Relaxed structures from a DFT study of an O vacancy near the interface of SiO2 on the polar faces of 4H-SiC

They can include metastable forms and reference structures, such as a clean host or a free molecule. Learned potentials proposed many of the starting structures, and made any amorphous part.

A periodic cell (C91H8O62Si120), relaxed in r2SCAN:
281
Lattice="11.0972 0 0 -0.4268 11.089 0 -0.8096 0.6209 25.9901" pbc="T T T"
C 4.051 4.631 0.496
C 4.933 1.633 0.641
C 3.162 7.621 0.608
C 10.847 0.115 0.737
C 7.956 1.036 0.737
C 1.885 2.38 0.743
C 0.959 5.298 0.711
C 6.151 6.859 0.683
C 8.274 9.022 0.69
C 2.317 10.558 0.738
C 10.012 3.045 0.767
C 7.028 3.886 0.765
C 9.171 6.061 0.811
C 0.179 8.286 0.787
C 5.302 9.812 0.761
Si 3.624 2.895 1.225
Si 2.744 5.85 1.156
Si 6.593 2.173 1.345
Si 5.732 5.126 1.281
Si 7.845 7.318 1.344
Si 4.871 8.082 1.315
Si 1.892 8.816 1.327
Si 7.03 10.315 1.26
Si 4.033 11.04 1.348
Si 1.458 0.659 1.362
Si 0.602 3.575 1.37
Si 8.731 4.312 1.383
Si -0.233 6.583 1.423
Si 9.98 9.499 1.361
Si 9.63 1.362 1.486
C 2.745 5.841 3.113
C 1.466 0.665 3.244
C 6.592 2.149 3.23
C 3.617 2.895 3.153
C 0.616 3.606 3.249
C 5.725 5.109 3.183
C 7.87 7.317 3.225
C 4.874 8.07 3.201
C 1.902 8.803 3.217
C 9.998 9.521 3.244
C 7.031 10.308 3.181
C 4.033 11.032 3.228
C 9.601 1.385 3.32
C 8.733 4.35 3.254
C -0.226 6.57 3.276
Si 3.183 1.175 3.846
Si 5.307 3.385 3.836
Si 2.338 4.123 3.812
Si 7.435 5.591 3.846
Si 4.445 6.339 3.812
Si 1.493 7.07 3.841
Si 6.587 8.568 3.829
Si 6.168 0.426 3.853
Si 0.209 1.892 3.911
Si 8.297 2.628 3.885
Si 10.443 4.841 3.883
Si 9.578 7.803 3.878
Si 3.604 9.304 3.855
Si 0.617 10.024 3.869
Si 8.724 10.748 3.889
C 6.169 0.415 5.747
C 5.312 3.379 5.737
C 2.342 4.124 5.725
C 7.441 5.594 5.738
C 4.452 6.342 5.719
C 1.492 7.072 5.738
C 6.588 8.564 5.729
C 3.183 1.17 5.751
C 0.201 1.895 5.786
C 8.297 2.629 5.765
C 10.442 4.848 5.762
C 9.583 7.807 5.761
C 3.606 9.302 5.751
C 0.621 10.028 5.765
C 8.723 10.753 5.771
Si 1.482 0.667 6.4
Si 9.579 1.393 6.384
Si 6.585 2.136 6.375
Si 3.612 2.891 6.382
Si 0.639 3.627 6.377
Si 8.727 4.359 6.37
Si 5.728 5.11 6.357
Si 2.762 5.843 6.377
Si -0.217 6.578 6.367
Si 7.863 7.326 6.359
Si 4.883 8.066 6.367
Si 1.907 8.797 6.385
Si 10.01 9.53 6.395
Si 7.014 10.276 6.392
Si 4.036 11.024 6.386
C 8.732 4.359 8.246
C 5.727 5.113 8.241
C -0.212 6.584 8.243
C 7.863 7.334 8.236
C 1.481 0.67 8.29
C 9.579 1.391 8.256
C 6.582 2.128 8.259
C 3.615 2.886 8.282
C 0.645 3.629 8.255
C 2.76 5.843 8.276
C 4.887 8.065 8.264
C 1.908 8.798 8.276
C 10.013 9.536 8.28
C 7.016 10.281 8.285
C 4.036 11.021 8.284
Si 6.993 3.86 8.84
Si 9.163 6.116 8.829
Si 7.876 0.919 8.919
Si 4.884 1.653 8.942
Si 1.911 2.402 8.926
Si 10.04 3.107 8.853
Si 4.034 4.609 8.919
Si 1.053 5.348 8.91
Si 6.165 6.833 8.891
Si 3.189 7.567 8.918
Si 0.2 8.303 8.904
Si 8.298 9.047 8.906
Si 5.31 9.786 8.925
Si 2.335 10.524 8.919
Si -0.662 11.267 8.911
C 10.052 3.096 10.714
C 6.986 3.851 10.691
C 9.164 6.122 10.678
C 7.88 0.924 10.831
C 1.91 2.411 10.832
C 4.039 4.611 10.828
C 1.053 5.346 10.818
C 6.168 6.832 10.789
C 3.195 7.57 10.826
C 0.197 8.299 10.796
C 8.299 9.048 10.802
C 5.313 9.786 10.832
C 2.334 10.525 10.809
C -0.664 11.276 10.803
C 4.882 1.652 10.874
Si 8.734 4.357 11.11
Si 1.477 0.676 11.418
Si 5.772 5.095 11.398
Si -0.255 6.564 11.404
Si 7.884 7.302 11.397
Si 1.899 8.803 11.431
Si 10.017 9.546 11.408
Si 9.59 1.427 11.464
Si 6.609 2.167 11.46
Si 3.601 2.903 11.511
Si 0.606 3.625 11.46
Si 2.764 5.845 11.459
Si 4.903 8.063 11.472
Si 7.024 10.282 11.453
Si 4.028 11 11.495
C 8.74 4.341 12.834
C 1.485 0.678 13.271
C 5.815 5.084 13.281
C -0.281 6.536 13.307
C 7.903 7.273 13.294
C 1.881 8.801 13.309
C 10.021 9.56 13.279
C 7.027 10.281 13.344
C 9.59 1.453 13.443
C 6.623 2.183 13.392
C 0.567 3.632 13.408
C 2.782 5.86 13.364
C 4.921 8.056 13.418
C 4.031 10.983 13.427
C 3.583 2.923 13.479
Si 7.639 5.44 13.811
Si 8.364 2.881 13.895
Si 10.198 4.794 13.861
Si 4.549 6.301 13.93
Si 1.424 7.075 13.908
Si 9.6 7.816 13.859
Si 0.62 10.053 13.906
Si 6.185 0.436 13.986
Si 3.166 1.145 13.985
Si 0.236 1.881 14.004
Si 5.35 3.416 13.976
Si 6.666 8.527 13.979
Si 8.736 10.778 13.954
Si 2.242 4.199 14.055
Si 3.559 9.216 14.052
C 8.722 4.412 15.159
H 1.273 7.143 15.357
O 9.543 7.933 15.493
O 6.133 0.474 15.608
O 2.969 1.006 15.617
O 0.471 1.699 15.639
O 5.514 3.634 15.611
O 4.758 6.165 15.564
O 6.991 8.554 15.616
O 0.661 10.228 15.554
O 8.737 10.503 15.585
O 1.975 4.5 15.672
O 3.326 8.925 15.671
Si 1.514 0.573 16.233
H 8.709 4.449 16.244
Si 8.493 8.992 16.152
Si 5.163 4.92 16.531
Si 2.371 5.127 17.122
Si 3.076 8.239 17.136
Si 6.247 0.76 17.18
O 2.413 6.748 17.154
O 7.494 1.751 17.447
O 3.857 4.563 17.419
O 4.897 1.5 17.718
O 6.248 5.311 17.661
O 8.771 8.921 17.719
O 1.637 0.446 17.848
O 4.544 8.156 17.804
O 6.056 10.404 17.892
O 10.019 1.571 17.966
O 2.118 9.139 18.092
O 1.472 4.54 18.344
H -0.285 1.79 18.466
Si 8.646 2.245 18.457
O 8.741 3.878 18.48
Si 5.573 9.052 18.654
O 9.027 6.547 18.959
Si 8.401 8.049 19.024
Si 1.52 10.365 18.965
Si 4.541 2.237 19.122
O 6.784 8.062 19.069
O 2.961 2.562 19.29
Si 5.839 5.08 19.252
O 5.423 3.533 19.416
Si 8.676 5.08 19.578
Si 1.824 3.644 19.666
H 4.795 5.987 19.718
O 0.107 10.078 19.693
O 8.268 1.724 19.951
O 4.846 9.534 20
O 5.033 1.184 20.237
O 0.447 2.904 20.169
O 7.174 5.244 20.151
O 2.557 10.719 20.189
O 8.969 8.829 20.311
Si 4.128 10.802 20.671
O 9.652 4.656 20.792
O 2.35 4.562 20.913
Si -0.972 9.807 20.866
Si 8.89 1.422 21.419
Si -0.629 3.36 21.373
O 9.428 11.18 21.403
O 0.946 6.584 21.769
O -0.222 9.01 22.067
Si 1.55 5.136 22.208
O 4.691 10.76 22.193
O 7.529 1.137 22.331
O 0.353 4.046 22.525
Si 0.163 7.607 22.751
Si 5.756 11.632 23.075
O 9.908 6.814 23.21
O 2.452 5.438 23.525
O 5.275 1.614 23.844
O 1.143 7.881 24.019
O 8.812 4.445 24.079
O 9.716 2.014 24.244
O 4.115 3.706 24.223
O 2.661 1.57 24.345
O 5.032 6.003 24.284
O 3.926 8.202 24.252
O 6.656 8.26 24.263
O 2.352 10.102 24.299
O 8.751 10.331 24.331
O 6.232 10.7 24.296
O 0.007 11.288 24.305
Si 9.551 5.873 24.466
Si 3.644 5.17 24.597
Si 4.101 2.21 24.747
Si 2.424 8.553 24.746
Si 5.303 7.518 24.804
Si 7.332 9.664 24.827
Si 1.506 11.325 24.885
Si 9.63 11.622 24.862
Si 8.785 3.112 25.034
O 7.445 2.131 25.331
O -0.127 5.667 25.272
O 8.499 6.741 25.349
H 0.997 3.015 25.637
H 6.248 4.492 25.66
H -0.651 8.86 25.682
H 4.464 10.446 25.657

A periodic cell (C91H8O62Si120, charge +1, net moment 1 μB), relaxed in r2SCAN:
281
Lattice="11.0972 0 0 -0.4268 11.089 0 -0.8096 0.6209 25.9901" pbc="T T T"
C 4.051 4.624 0.489
C 4.936 1.625 0.632
C 3.164 7.614 0.602
C 10.849 0.108 0.73
C 7.958 1.03 0.728
C 1.885 2.373 0.736
C 0.957 5.288 0.7
C 6.154 6.851 0.676
C 8.276 9.016 0.682
C 2.319 10.552 0.73
C 10.011 3.036 0.761
C 7.027 3.878 0.759
C 9.175 6.051 0.798
C 0.182 8.28 0.781
C 5.304 9.805 0.752
Si 2.746 5.846 1.147
Si 3.625 2.889 1.214
Si 7.03 10.31 1.25
Si 6.59 2.166 1.338
Si 5.729 5.121 1.272
Si 7.844 7.316 1.335
Si 4.871 8.076 1.306
Si 1.895 8.812 1.319
Si 4.034 11.034 1.338
Si 1.458 0.652 1.352
Si 0.6 3.567 1.363
Si 8.73 4.303 1.375
Si -0.232 6.582 1.418
Si 9.98 9.494 1.352
Si 9.632 1.354 1.479
C 3.618 2.887 3.147
C 2.744 5.833 3.107
C 1.467 0.658 3.238
C 6.593 2.14 3.224
C 0.616 3.598 3.244
C 8.733 4.343 3.248
C 5.725 5.101 3.177
C 7.872 7.309 3.218
C 4.875 8.062 3.195
C 1.903 8.796 3.212
C 9.999 9.513 3.238
C 7.032 10.3 3.174
C 4.034 11.024 3.221
C 9.602 1.377 3.316
C -0.226 6.561 3.27
Si 6.167 0.418 3.847
Si 3.183 1.168 3.839
Si 5.305 3.378 3.829
Si 2.337 4.116 3.805
Si 7.433 5.584 3.84
Si 4.444 6.332 3.806
Si 1.494 7.065 3.835
Si 6.586 8.562 3.822
Si 3.603 9.298 3.848
Si 0.209 1.885 3.906
Si 8.296 2.621 3.879
Si 10.441 4.834 3.876
Si 9.577 7.798 3.873
Si 0.617 10.018 3.863
Si 8.723 10.741 3.883
C 6.169 0.406 5.743
C 3.183 1.161 5.746
C 5.312 3.37 5.732
C 2.342 4.115 5.721
C 7.441 5.585 5.734
C 4.452 6.333 5.714
C 1.492 7.064 5.734
C 6.588 8.555 5.723
C 3.606 9.293 5.746
C 0.201 1.886 5.783
C 8.296 2.62 5.761
C 10.442 4.839 5.757
C 9.583 7.798 5.757
C 0.621 10.02 5.761
C 8.723 10.744 5.767
Si 1.482 0.657 6.395
Si 9.58 1.384 6.38
Si 6.585 2.126 6.371
Si 3.612 2.881 6.378
Si 0.639 3.618 6.373
Si 8.727 4.35 6.365
Si 5.729 5.1 6.352
Si 2.762 5.833 6.372
Si -0.216 6.568 6.363
Si 7.864 7.317 6.355
Si 4.883 8.056 6.363
Si 1.907 8.788 6.381
Si 10.011 9.521 6.391
Si 7.015 10.266 6.388
Si 4.037 11.015 6.382
C 8.73 4.35 8.243
C 5.725 5.105 8.237
C -0.213 6.575 8.241
C 7.861 7.325 8.232
C 1.479 0.662 8.287
C 9.576 1.383 8.254
C 6.58 2.119 8.256
C 3.613 2.878 8.279
C 0.643 3.62 8.254
C 2.758 5.835 8.272
C 4.886 8.057 8.26
C 1.907 8.79 8.274
C 10.011 9.528 8.277
C 7.014 10.272 8.282
C 4.034 11.013 8.282
Si 6.992 3.849 8.838
Si 9.163 6.106 8.827
Si 7.875 0.908 8.918
Si 4.883 1.642 8.942
Si 1.911 2.392 8.925
Si 10.039 3.098 8.853
Si 4.034 4.599 8.917
Si 1.053 5.338 8.91
Si 6.164 6.823 8.889
Si 3.19 7.557 8.917
Si 0.2 8.293 8.903
Si 8.298 9.038 8.906
Si 5.309 9.775 8.924
Si 2.334 10.514 8.918
Si -0.662 11.257 8.911
C 10.05 3.086 10.715
C 6.982 3.842 10.688
C 9.161 6.114 10.676
C 7.877 0.915 10.829
C 1.907 2.403 10.831
C 4.037 4.603 10.824
C 1.05 5.336 10.819
C 6.165 6.824 10.787
C 3.192 7.561 10.824
C 0.194 8.289 10.794
C 8.295 9.039 10.801
C 5.31 9.778 10.83
C 2.33 10.517 10.808
C -0.668 11.268 10.802
C 4.878 1.644 10.872
Si 8.727 4.352 11.111
Si 1.471 0.67 11.42
Si 5.767 5.089 11.4
Si -0.26 6.556 11.408
Si 7.878 7.295 11.4
Si 1.895 8.795 11.433
Si 10.011 9.538 11.411
Si 9.584 1.418 11.468
Si 6.603 2.16 11.462
Si 3.598 2.898 11.513
Si 0.601 3.617 11.467
Si 2.76 5.838 11.464
Si 4.899 8.056 11.477
Si 7.018 10.274 11.457
Si 4.023 10.993 11.498
C 8.741 4.328 12.834
C 1.48 0.669 13.273
C 5.815 5.074 13.278
C -0.284 6.525 13.308
C 7.902 7.262 13.294
C 1.879 8.789 13.306
C 10.018 9.55 13.279
C 7.022 10.271 13.345
C 9.585 1.441 13.444
C 6.62 2.173 13.39
C 0.564 3.618 13.414
C 2.779 5.851 13.365
C 4.919 8.047 13.418
C 4.026 10.973 13.424
C 3.581 2.917 13.474
Si 7.635 5.431 13.815
Si 8.354 2.873 13.898
Si 10.194 4.787 13.867
Si 4.546 6.292 13.936
Si 1.42 7.067 13.915
Si 9.596 7.807 13.866
Si 0.618 10.04 13.906
Si 6.177 0.428 13.994
Si 3.164 1.142 13.981
Si 0.228 1.866 14.006
Si 5.346 3.409 13.981
Si 6.662 8.519 13.987
Si 8.73 10.765 13.958
Si 2.238 4.193 14.065
Si 3.554 9.206 14.061
C 8.716 4.403 15.161
H 1.264 7.138 15.362
O 9.54 7.929 15.495
O 6.114 0.47 15.609
O 2.959 1.021 15.607
O 5.514 3.627 15.608
O 4.76 6.154 15.562
O 6.992 8.55 15.617
O 0.672 10.211 15.55
O 8.74 10.498 15.588
O 0.439 1.657 15.66
O 1.956 4.489 15.673
O 3.315 8.918 15.672
Si 1.535 0.541 16.248
H 8.695 4.447 16.247
Si 8.492 8.986 16.165
Si 5.156 4.91 16.538
H 10.376 1.833 17.025
Si 2.36 5.112 17.132
O 2.42 6.734 17.141
Si 3.077 8.226 17.146
Si 6.218 0.764 17.188
O 7.429 1.797 17.445
O 3.844 4.538 17.405
O 4.852 1.472 17.721
O 6.233 5.311 17.664
O 8.774 8.919 17.727
O 4.553 8.155 17.79
O 1.242 11.502 17.843
O 10.029 1.649 17.909
O 6.06 10.406 17.883
O 2.118 9.112 18.107
O 1.459 4.533 18.348
Si 8.64 2.26 18.415
O 8.696 3.893 18.477
Si 5.574 9.055 18.649
O 9.015 6.548 18.968
Si 8.397 8.05 19.038
Si 1.518 10.344 18.978
Si 4.516 2.227 19.125
O 6.781 8.067 19.067
O 2.94 2.552 19.29
Si 5.82 5.071 19.257
O 5.412 3.519 19.401
Si 8.652 5.083 19.587
Si 1.797 3.626 19.672
H 4.765 5.971 19.713
O 0.101 10.05 19.685
O 8.351 1.654 19.889
O 4.839 9.534 19.989
O 5.018 1.181 20.243
O 0.436 2.912 20.205
O 7.148 5.25 20.159
O 2.547 10.701 20.204
O 8.96 8.833 20.324
Si 4.12 10.795 20.672
O 9.624 4.655 20.8
O 2.344 4.552 20.912
Si -0.969 9.804 20.871
Si 8.912 1.412 21.394
Si -0.642 3.366 21.376
O 9.448 11.171 21.433
O 0.954 6.585 21.765
O -0.216 9.007 22.07
Si 1.542 5.129 22.202
O 4.693 10.747 22.191
O 7.529 1.133 22.289
O 0.327 4.066 22.54
Si 0.167 7.603 22.743
Si 5.767 11.628 23.049
O 9.91 6.81 23.203
O 2.448 5.43 23.523
O 5.287 1.608 23.831
O 1.138 7.873 24.024
O 8.803 4.442 24.08
O 9.714 2.006 24.241
O 4.125 3.7 24.221
O 3.928 8.194 24.248
O 2.668 1.565 24.338
O 5.037 5.994 24.281
O 6.661 8.252 24.261
O 2.36 10.096 24.295
O 8.763 10.315 24.33
O 6.248 10.703 24.278
O 0.013 11.284 24.3
Si 9.552 5.865 24.45
Si 3.645 5.163 24.582
Si 4.111 2.201 24.73
Si 2.424 8.545 24.734
Si 5.305 7.511 24.792
Si 7.336 9.66 24.812
Si 9.634 11.613 24.849
Si 1.512 11.32 24.872
Si 8.784 3.104 25.024
O 7.443 2.125 25.329
O -0.13 5.664 25.271
O 8.509 6.74 25.347
H 0.997 3.01 25.63
H 4.468 10.439 25.647
H 6.246 4.483 25.654
H -0.649 8.85 25.675

A periodic cell (C91H8O62Si120, charge +2), relaxed in r2SCAN:
281
Lattice="11.0972 0 0 -0.4268 11.089 0 -0.8096 0.6209 25.9901" pbc="T T T"
C 4.05 4.63 0.487
C 4.934 1.63 0.63
C 3.164 7.62 0.598
C 10.849 0.113 0.726
C 7.96 1.036 0.721
C 1.885 2.38 0.733
C 0.952 5.29 0.69
C 6.155 6.856 0.673
C 8.277 9.022 0.679
C 5.304 9.811 0.748
C 2.319 10.559 0.727
C 10.01 3.04 0.758
C 7.025 3.882 0.756
C 9.178 6.053 0.788
C 0.184 8.286 0.777
Si 2.746 5.856 1.145
Si 3.624 2.897 1.211
Si 7.028 10.317 1.245
Si 1.457 0.658 1.349
Si 6.585 2.172 1.335
Si 5.727 5.128 1.269
Si 7.841 7.328 1.334
Si 4.87 8.083 1.302
Si 1.897 8.821 1.316
Si 9.978 9.503 1.35
Si 4.032 11.041 1.335
Si 0.596 3.57 1.362
Si 8.728 4.306 1.372
Si -0.232 6.595 1.418
Si 9.631 1.359 1.478
C 3.618 2.892 3.145
C 2.743 5.837 3.105
C 1.467 0.664 3.236
C 6.594 2.144 3.221
C 0.616 3.603 3.242
C 8.733 4.348 3.245
C 5.725 5.105 3.175
C 7.874 7.313 3.216
C 4.875 8.067 3.193
C 1.903 8.802 3.21
C 10.001 9.518 3.236
C 7.033 10.305 3.171
C 4.035 11.029 3.22
C 9.602 1.382 3.314
C -0.225 6.566 3.267
Si 6.166 0.424 3.847
Si 3.182 1.174 3.838
Si 5.304 3.384 3.828
Si 2.337 4.122 3.804
Si 7.432 5.589 3.839
Si 4.443 6.338 3.805
Si 1.495 7.073 3.835
Si 6.584 8.569 3.82
Si 3.603 9.304 3.848
Si 0.209 1.89 3.905
Si 8.295 2.627 3.878
Si 10.44 4.839 3.875
Si 9.576 7.806 3.873
Si 0.618 10.025 3.863
Si 8.722 10.747 3.882
C 6.17 0.41 5.742
C 3.184 1.166 5.745
C 5.312 3.374 5.73
C 2.343 4.12 5.721
C 7.441 5.59 5.732
C 4.452 6.338 5.712
C 1.493 7.069 5.733
C 6.589 8.559 5.721
C 3.607 9.298 5.745
C 0.202 1.891 5.782
C 8.297 2.625 5.76
C 10.443 4.844 5.756
C 9.584 7.803 5.756
C 0.622 10.025 5.76
C 8.724 10.748 5.766
Si 1.484 0.661 6.396
Si 9.581 1.389 6.38
Si 6.587 2.13 6.371
Si 3.613 2.885 6.378
Si 0.64 3.622 6.374
Si 8.729 4.354 6.365
Si 5.73 5.104 6.352
Si 2.763 5.837 6.373
Si -0.215 6.572 6.363
Si 7.866 7.321 6.355
Si 4.885 8.06 6.363
Si 1.909 8.792 6.382
Si 10.013 9.526 6.392
Si 7.017 10.271 6.389
Si 4.038 11.019 6.383
C 8.73 4.355 8.243
C 5.725 5.11 8.236
C -0.212 6.58 8.241
C 7.862 7.33 8.232
C 1.48 0.667 8.287
C 9.577 1.388 8.255
C 6.58 2.123 8.256
C 3.613 2.882 8.279
C 0.644 3.625 8.255
C 2.759 5.84 8.272
C 4.886 8.062 8.26
C 1.908 8.795 8.274
C 10.011 9.533 8.277
C 7.014 10.276 8.282
C 4.035 11.018 8.282
Si 6.993 3.853 8.839
Si 9.165 6.111 8.828
Si 7.876 0.912 8.921
Si 4.884 1.646 8.944
Si 1.913 2.396 8.928
Si 10.04 3.102 8.855
Si 4.035 4.603 8.919
Si 1.055 5.342 8.913
Si 6.166 6.827 8.891
Si 3.191 7.561 8.919
Si 0.202 8.296 8.905
Si 8.299 9.042 8.908
Si 5.311 9.779 8.926
Si 2.336 10.518 8.92
Si -0.66 11.261 8.913
C 10.052 3.09 10.719
C 6.982 3.847 10.688
C 9.162 6.12 10.676
C 7.878 0.92 10.83
C 1.907 2.409 10.832
C 4.037 4.608 10.825
C 1.051 5.341 10.82
C 6.165 6.83 10.786
C 3.193 7.566 10.825
C 0.194 8.294 10.794
C 8.296 9.044 10.801
C 5.31 9.783 10.831
C 2.33 10.522 10.809
C -0.668 11.273 10.803
C 4.879 1.649 10.873
Si 8.723 4.361 11.113
Si 1.471 0.677 11.425
Si 5.766 5.096 11.404
Si -0.261 6.562 11.413
Si 7.877 7.302 11.404
Si 1.894 8.801 11.437
Si 10.01 9.544 11.415
Si 9.583 1.424 11.475
Si 6.602 2.166 11.468
Si 3.597 2.905 11.519
Si 0.601 3.624 11.474
Si 2.759 5.845 11.47
Si 4.898 8.063 11.483
Si 7.017 10.281 11.462
Si 4.022 10.999 11.503
C 8.747 4.328 12.836
C 1.482 0.673 13.275
C 5.819 5.077 13.278
C -0.282 6.529 13.311
C 7.904 7.264 13.295
C 1.88 8.793 13.307
C 10.02 9.553 13.281
C 7.024 10.275 13.347
C 9.587 1.444 13.447
C 6.622 2.176 13.392
C 0.566 3.621 13.416
C 2.782 5.855 13.368
C 4.922 8.051 13.419
C 4.027 10.976 13.426
C 3.583 2.921 13.477
Si 7.635 5.436 13.821
Si 8.354 2.878 13.906
Si 10.194 4.792 13.875
Si 4.548 6.297 13.944
Si 1.42 7.072 13.923
Si 9.596 7.812 13.873
Si 0.619 10.046 13.913
Si 6.176 0.433 14.002
Si 3.165 1.147 13.988
Si 0.23 1.871 14.014
Si 5.348 3.415 13.989
Si 6.663 8.524 13.995
Si 8.73 10.769 13.967
Si 2.237 4.199 14.075
Si 3.554 9.21 14.07
C 8.715 4.41 15.165
H 1.263 7.144 15.369
O 9.541 7.934 15.499
O 6.113 0.472 15.614
O 2.96 1.024 15.611
O 5.52 3.634 15.611
O 4.766 6.157 15.565
O 6.994 8.553 15.62
O 0.672 10.217 15.553
O 8.741 10.502 15.592
O 0.443 1.663 15.663
O 1.95 4.496 15.676
O 3.313 8.919 15.675
Si 8.493 8.991 16.175
Si 1.537 0.547 16.257
H 8.692 4.456 16.251
Si 5.158 4.914 16.548
H 10.383 1.853 17.039
Si 2.358 5.117 17.14
O 2.42 6.737 17.14
Si 6.22 0.769 17.195
Si 3.077 8.23 17.155
O 7.435 1.799 17.44
O 3.841 4.538 17.403
O 4.855 1.481 17.722
O 6.232 5.317 17.672
O 8.776 8.925 17.734
O 4.554 8.159 17.79
O 1.243 11.508 17.849
O 10.032 1.655 17.916
O 6.059 10.409 17.887
O 2.116 9.118 18.108
Si 8.64 2.266 18.417
O 1.457 4.535 18.352
O 8.694 3.899 18.476
Si 5.574 9.058 18.655
O 9.015 6.552 18.968
Si 8.397 8.053 19.045
Si 1.516 10.348 18.985
Si 4.517 2.232 19.129
O 6.782 8.069 19.07
O 2.941 2.554 19.293
Si 5.821 5.076 19.267
O 5.411 3.524 19.407
Si 8.653 5.088 19.588
Si 1.797 3.626 19.676
H 4.764 5.976 19.72
O 0.097 10.057 19.685
O 8.345 1.659 19.89
O 4.836 9.534 19.993
O 5.02 1.181 20.244
O 0.438 2.913 20.211
O 7.151 5.255 20.166
O 2.545 10.704 20.21
O 8.959 8.834 20.331
Si 4.118 10.796 20.673
O 9.625 4.66 20.8
O 2.344 4.554 20.915
Si -0.972 9.811 20.872
Si 8.909 1.417 21.392
Si -0.643 3.37 21.376
O 9.445 11.177 21.436
O 0.956 6.592 21.764
O -0.214 9.019 22.073
Si 1.539 5.134 22.199
O 4.689 10.75 22.194
O 7.529 1.139 22.294
O 0.323 4.074 22.544
Si 0.169 7.613 22.736
Si 5.765 11.631 23.045
O 9.909 6.819 23.198
O 2.443 5.436 23.525
O 5.29 1.61 23.837
O 1.136 7.879 24.024
O 8.797 4.449 24.081
O 9.712 2.01 24.241
O 4.128 3.706 24.221
O 3.93 8.2 24.246
O 2.665 1.574 24.338
O 5.038 5.998 24.281
O 6.669 8.251 24.263
O 2.364 10.103 24.294
O 8.766 10.316 24.33
O 6.246 10.705 24.278
O 0.013 11.289 24.298
Si 9.551 5.871 24.436
Si 3.644 5.169 24.573
Si 4.11 2.206 24.723
Si 2.425 8.55 24.725
Si 5.307 7.516 24.784
Si 7.337 9.664 24.804
Si 9.635 11.616 24.841
Si 1.513 11.326 24.865
Si 8.782 3.108 25.018
O 7.44 2.129 25.329
O -0.135 5.68 25.271
O 8.518 6.749 25.348
H 0.996 3.016 25.627
H 4.469 10.444 25.643
H 6.243 4.486 25.65
H -0.647 8.856 25.672
